Relaxed crystal structures

MgVSiO4 (Imma), relaxed in r2SCAN+U:
{"group": "Imma", "cell": {"a": 17.231, "b": 5.791, "c": 8.157}, "sites": [["V", "4a", 0, 0, 0], ["V", "8i", 0.0823, 0.25, 0.7565], ["Mg", "8f", 0.3343, 0, 0], ["Mg", "4d", 0.25, 0.25, 0.75], ["Si", "4e", 0, 0.25, 0.3814], ["Si", "8i", 0.3296, 0.25, 0.3724], ["O", "8h", 0, 0.0208, 0.2622], ["O", "16j", 0.3312, 0.015, 0.2559], ["O", "8i", 0.0794, 0.25, 0.4958], ["O", "8i", 0.2521, 0.25, 0.4941], ["O", "8i", 0.4088, 0.25, 0.4858]]}

MgV3Si2O8 (Cmcm), relaxed in r2SCAN+U:
{"group": "Cmcm", "cell": {"a": 11.717, "b": 16.45, "c": 5.726}, "sites": [["V", "8f", 0, 0.2494, 0.0009], ["V", "8e", 0.2497, 0, 0], ["V", "8g", 0.1236, 0.1251, 0.25], ["Mg", "8g", 0.3749, 0.1248, 0.25], ["Si", "4c", 0, 0.9381, 0.25], ["Si", "4c", 0, 0.4367, 0.25], ["Si", "8g", 0.2506, 0.3127, 0.25], ["O", "8f", 0, 0.8795, 0.0188], ["O", "8f", 0, 0.3788, 0.0119], ["O", "8g", 0.1147, 0.9955, 0.25], ["O", "8g", 0.1148, 0.4958, 0.25], ["O", "16h", 0.2486, 0.3708, 0.0146], ["O", "8g", 0.1355, 0.2549, 0.25], ["O", "8g", 0.365, 0.2539, 0.25]]}

Al2V3SiO8 (Amm2), relaxed in r2SCAN+U:
{"group": "Amm2", "cell": {"a": 5.676, "b": 11.78, "c": 16.422}, "sites": [["V", "4c", 0.2565, 0, 0.249], ["V", "4c", 0.2409, 0, 0.7584], ["V", "8f", 0.2429, 0.2478, 0.0019], ["V", "4d", 0, 0.1269, 0.1293], ["V", "4e", 0.5, 0.1277, 0.881], ["Al", "4d", 0, 0.3767, 0.125], ["Al", "4e", 0.5, 0.3783, 0.8763], ["Si", "2a", 0, 0, 0.9436], ["Si", "2b", 0.5, 0, 0.0643], ["Al", "2a", 0, 0, 0.4414], ["Al", "2b", 0.5, 0, 0.5615], ["Si", "4d", 0, 0.2447, 0.3138], ["Al", "4e", 0.5, 0.2437, 0.6927], ["O", "4c", 0.2358, 0, 0.8864], ["O", "4c", 0.2661, 0, 0.1221], ["O", "4c", 0.2688, 0, 0.378], ["O", "4c", 0.2299, 0, 0.6269], ["O", "4d", 0, 0.114, 0.9996], ["O", "4e", 0.5, 0.1162, 0.0099], ["O", "4d", 0, 0.1189, 0.5087], ["O", "4e", 0.5, 0.1216, 0.4927], ["O", "8f", 0.2403, 0.2383, 0.3726], ["O", "8f", 0.2408, 0.2353, 0.6296], ["O", "4d", 0, 0.1315, 0.2574], ["O", "4e", 0.5, 0.1234, 0.7551], ["O", "4d", 0, 0.3595, 0.2567], ["O", "4e", 0.5, 0.3667, 0.7594]]}

Mg9V16O25 (C2/m), relaxed in r2SCAN+U:
{"group": "C2/m", "cell": {"a": 21.661, "b": 15.364, "c": 2.974, "beta": 97.86}, "sites": [["Mg", "2a", 0, 0, 0], ["Mg", "8j", 0.1002, 0.0977, 0.5995], ["Mg", "8j", 0.2002, 0.1989, 0.2012], ["V", "4g", 0, 0.1963, 0], ["V", "4g", 0, 0.398, 0], ["V", "4i", 0.2006, 0, 0.2135], ["V", "4i", 0.4, 0, 0.439], ["V", "8j", 0.1006, 0.2962, 0.5863], ["V", "8j", 0.1998, 0.398, 0.2264], ["O", "2d", 0, 0.5, 0.5], ["O", "4h", 0, 0.0946, 0.5], ["O", "4h", 0, 0.2973, 0.5], ["O", "4i", 0.0993, 0, 0.1001], ["O", "4i", 0.3005, 0, 0.2734], ["O", "8j", 0.1002, 0.3981, 0.0714], ["O", "8j", 0.1014, 0.1934, 0.0964], ["O", "8j", 0.1991, 0.1032, 0.704], ["O", "8j", 0.2013, 0.295, 0.713]]}

LiVSiO4 (P4122), relaxed in r2SCAN+U:
{"group": "P4_122", "cell": {"a": 5.612, "c": 8.109}, "sites": [["V", "4a", 0, 0.2616, 0], ["Li", "4b", 0.5, 0.2739, 0], ["Si", "4c", 0.2481, 0.2481, 0.375], ["O", "8d", 0.0071, 0.7578, 0.2454], ["O", "8d", 0.4885, 0.2421, 0.261]]}

Mg3V7Si5O20 (C2/m), relaxed in r2SCAN+U:
{"group": "C2/m", "cell": {"a": 19.347, "b": 5.76, "c": 14.181, "beta": 119.53}, "sites": [["V", "8j", 0.5508, 0.2522, 0.7001], ["V", "8j", 0.349, 0.2501, 0.8983], ["V", "4i", 0.8993, 0, 0.101], ["V", "4i", 0.8005, 0, 0.2025], ["V", "4i", 0.7014, 0, 0.298], ["Mg", "4f", 0.25, 0.25, 0.5], ["Mg", "2a", 0, 0, 0], ["Mg", "4i", 0.5989, 0, 0.3963], ["Mg", "2d", 0.5, 0, 0.5], ["Si", "4i", 0.7006, 0, 0.9253], ["Si", "4i", 0.4989, 0, 0.124], ["Si", "4i", 0.3026, 0, 0.3327], ["Si", "4i", 0.1, 0, 0.5207], ["Si", "4i", 0.8978, 0, 0.7229], ["O", "8j", 0.6542, 0.2312, 0.855], ["O", "8j", 0.4533, 0.235, 0.0538], ["O", "8j", 0.2556, 0.2284, 0.2592], ["O", "8j", 0.0534, 0.2377, 0.453], ["O", "8j", 0.8517, 0.2359, 0.6529], ["O", "4i", 0.7009, 0, 0.0415], ["O", "4i", 0.5, 0, 0.2413], ["O", "4i", 0.3012, 0, 0.4488], ["O", "4i", 0.1002, 0, 0.6373], ["O", "4i", 0.9004, 0, 0.8412], ["O", "4i", 0.7926, 0, 0.9484], ["O", "4i", 0.5915, 0, 0.1479], ["O", "4i", 0.3946, 0, 0.3537], ["O", "4i", 0.1935, 0, 0.5456], ["O", "4i", 0.9905, 0, 0.7468]]}

Mg3V7Si5O20 (C2/m), relaxed in r2SCAN+U:
{"group": "C2/m", "cell": {"a": 19.439, "b": 5.699, "c": 14.336, "beta": 120.06}, "sites": [["V", "8j", 0.5485, 0.2498, 0.7003], ["V", "8j", 0.3501, 0.2514, 0.9018], ["V", "4i", 0.9012, 0, 0.1006], ["Mg", "4i", 0.8007, 0, 0.1992], ["Mg", "4i", 0.7012, 0, 0.2997], ["V", "4f", 0.25, 0.25, 0.5], ["Mg", "2a", 0, 0, 0], ["V", "4i", 0.6016, 0, 0.4012], ["Mg", "2d", 0.5, 0, 0.5], ["Si", "4i", 0.6992, 0, 0.9249], ["Si", "4i", 0.5021, 0, 0.1247], ["Si", "4i", 0.2999, 0, 0.3219], ["Si", "4i", 0.1004, 0, 0.527], ["Si", "4i", 0.898, 0, 0.7258], ["O", "8j", 0.6532, 0.2355, 0.8542], ["O", "8j", 0.4554, 0.2353, 0.0546], ["O", "8j", 0.2536, 0.2388, 0.2527], ["O", "8j", 0.0533, 0.2357, 0.4569], ["O", "8j", 0.8512, 0.2362, 0.6564], ["O", "4i", 0.7008, 0, 0.041], ["O", "4i", 0.5017, 0, 0.2396], ["O", "4i", 0.2995, 0, 0.4371], ["O", "4i", 0.1009, 0, 0.6429], ["O", "4i", 0.9006, 0, 0.8426], ["O", "4i", 0.7916, 0, 0.9494], ["O", "4i", 0.5948, 0, 0.1498], ["O", "4i", 0.3932, 0, 0.3482], ["O", "4i", 0.1928, 0, 0.55], ["O", "4i", 0.9897, 0, 0.7475]]}

Mg3V7Si5O20 (C2/m), relaxed in r2SCAN+U:
{"group": "C2/m", "cell": {"a": 18.991, "b": 5.856, "c": 14.072, "beta": 118.58}, "sites": [["Mg", "8j", 0.5506, 0.251, 0.6987], ["V", "8j", 0.3507, 0.2506, 0.8991], ["V", "4i", 0.8989, 0, 0.099], ["V", "4i", 0.798, 0, 0.1991], ["V", "4i", 0.6988, 0, 0.2994], ["Mg", "4f", 0.25, 0.25, 0.5], ["V", "2a", 0, 0, 0], ["V", "4i", 0.5993, 0, 0.4007], ["V", "2d", 0.5, 0, 0.5], ["Si", "4i", 0.6984, 0, 0.9219], ["Si", "4i", 0.4986, 0, 0.1276], ["Si", "4i", 0.301, 0, 0.3279], ["Si", "4i", 0.1011, 0, 0.5265], ["Si", "4i", 0.9016, 0, 0.7223], ["O", "8j", 0.6526, 0.2308, 0.8525], ["O", "8j", 0.4533, 0.2292, 0.0566], ["O", "8j", 0.2539, 0.2282, 0.2575], ["O", "8j", 0.0534, 0.2286, 0.4559], ["O", "8j", 0.8539, 0.2298, 0.6532], ["O", "4i", 0.6987, 0, 0.0392], ["O", "4i", 0.4975, 0, 0.2445], ["O", "4i", 0.2992, 0, 0.4443], ["O", "4i", 0.1003, 0, 0.6439], ["O", "4i", 0.9016, 0, 0.8394], ["O", "4i", 0.7922, 0, 0.9468], ["O", "4i", 0.5918, 0, 0.15], ["O", "4i", 0.3946, 0, 0.3489], ["O", "4i", 0.195, 0, 0.5481], ["O", "4i", 0.9959, 0, 0.7459]]}
